Relaxed point defects in VScZr2N4 (I4/mmm)

Each is one defect in a periodic cell, named by the atoms that it adds and removes. Nearby atoms may have rearranged, and its site needn't be the most stable one. Unless it was free, the lattice is the bulk crystal's, which may come from another functional.

One interstitial H atom (HN32Sc8V8Zr16, net moment 0.3 μB), relaxed in r2SCAN with the lattice free:
65
Lattice="4.5062 4.5043 -0.0071 -2.2176 -20.2979 -4.4493 -4.4277 -40.5892 -17.831" pbc="T T T"
N -4.397 -54.115 -20.08
Zr -4.4 -51.862 -20.061
N -2.142 -51.863 -20.061
Zr -2.144 -49.612 -20.064
V -4.422 -49.594 -17.838
N -4.402 -47.355 -17.837
V -4.396 -45.125 -17.826
N -2.155 -45.101 -17.84
N -4.422 -42.845 -17.831
Sc -2.147 -42.836 -17.832
N -2.17 -40.595 -17.842
Zr -4.427 -42.841 -15.669
Zr -2.17 -40.591 -15.612
N -2.175 -38.327 -15.612
Zr -2.18 -36.071 -15.626
N 0.076 -36.071 -15.6
Zr 0.075 -33.806 -15.641
V -2.203 -38.299 -13.372
N -2.177 -36.071 -13.38
Sc 0.033 -35.942 -13.402
V -2.165 -33.84 -13.382
N 0.073 -33.806 -13.385
N -2.182 -31.566 -13.383
Sc 0.063 -31.554 -13.387
N 0.072 -29.312 -13.386
Sc 0.083 -27.068 -13.391
Zr -2.185 -31.568 -11.157
N 0.073 -31.574 -11.16
Zr 0.069 -29.317 -11.161
Zr -2.179 -27.061 -11.178
N 0.068 -27.059 -11.167
Zr 0.066 -24.806 -11.169
N 0.069 -22.556 -11.16
N -2.187 -29.312 -11.141
N -2.193 -24.802 -11.135
V 0.243 -22.64 -8.972
N -2.158 -27.062 -8.92
V 0.03 -27.028 -8.921
Sc -2.201 -24.837 -8.919
N 0.063 -24.806 -8.925
N -2.243 -22.582 -8.938
N 0.037 -20.314 -8.926
H -1.513 -21.976 -8.514
N -2.206 -24.814 -6.697
N 0.053 -22.567 -6.698
Zr 0.031 -20.311 -6.688
N 0.031 -18.041 -6.681
Zr 0.039 -15.783 -6.686
N 2.283 -15.789 -6.721
N 0.036 -13.527 -6.684
Zr 2.288 -13.519 -6.679
Zr -2.237 -22.572 -6.566
N 0.034 -15.784 -4.464
V 2.27 -15.763 -4.459
Sc 0.014 -13.513 -4.466
N 2.283 -13.53 -4.469
N 0.027 -11.272 -4.47
V 2.304 -11.289 -4.47
Sc 0.053 -9.041 -4.468
N 2.284 -9.018 -4.473
N 0.024 -9.016 -2.249
Zr 0.026 -6.766 -2.215
N 2.278 -6.764 -2.231
Zr 2.277 -4.508 -2.231
Sc 2.241 2.24 -0.003
